Crystal record: YNi4Sn6 (I-42m)

This crystal was derived from YCo4Sn6 (I-42m; itself a constructed crystal) by replacing Co by Ni.

VASP relaxed the cell in r2SCAN, with PBE PAW potentials (Ni, Y_sv, Sn_d), a 450 eV cutoff, Gaussian smearing of 0.1 eV. A copy was also relaxed with PBEsol (VASP) and the machine-learned potential MACE-MPA-0.

Computing times, on virtual CPUs of a shared Intel Xeon server
Method | k-points | One run
r2SCAN (VASP) | 7×7×7 | not given
r2SCAN (GPAW) | 7×7×7 | 14 min on 8 CPUs
PBEsol (VASP) | 7×7×7 | not given
MACE-MPA-0 | n/a | under 1 s on 1 CPU
PBEsol+DMFT (w2dynamics) | 6×6×6 | not given
One run is the wall time to compute the 11-atom cell from scratch, at fixed geometry with those k-points, plus any analysis of its bands, orbitals and charges, which differs between methods. DMFT's k-points and times are for primitive cells, which can have fewer atoms, and one run covers its bands and all the iterations of its loop.

The properties listed below are for a state with no moment on Ni. The density of states is a broadened average over interpolated bands, and can be 20% or more from the value at the Fermi level itself.

data_YNi4Sn6
_symmetry_space_group_name_H-M 'I-42m'
_symmetry_Int_Tables_number 121
_cell_length_a 6.765
_cell_length_b 6.765
_cell_length_c 9.334
_cell_angle_alpha 90
_cell_angle_beta 90
_cell_angle_gamma 90
loop_
_atom_site_label
_atom_site_fract_x
_atom_site_fract_y
_atom_site_fract_z
Ni1 0.1765 0.1765 0.428
Y1 0 0 0
Sn1 0 0.5 0
Sn2 0.3271 0.3271 0.2073

At 0 K, MACE-MPA-0 finds no imaginary vibration at the zone centre.

Property | r2SCAN | PBEsol | MACE-MPA-0
Formation energy (eV/atom) | −0.258 | −0.361 | −0.305
Volume per atom (Å³) | 19.42 | 18.99 | 19.84
Bulk modulus (GPa) | n/a | n/a | 84
Density of states within 0.4 eV of E_F (states/eV per atom) | 0.52 | 0.55 | n/a

It has no band gap in r2SCAN. Dynamical mean-field theory (PBEsol+DMFT in w2dynamics; U = 8.5 eV and J = 0.93 eV on Ni d) describes the paramagnet at 600 K. Such results depend on U and J. The paramagnet is a Fermi liquid. It has a mass enhancement of 1.1 and no large unscreened d moment.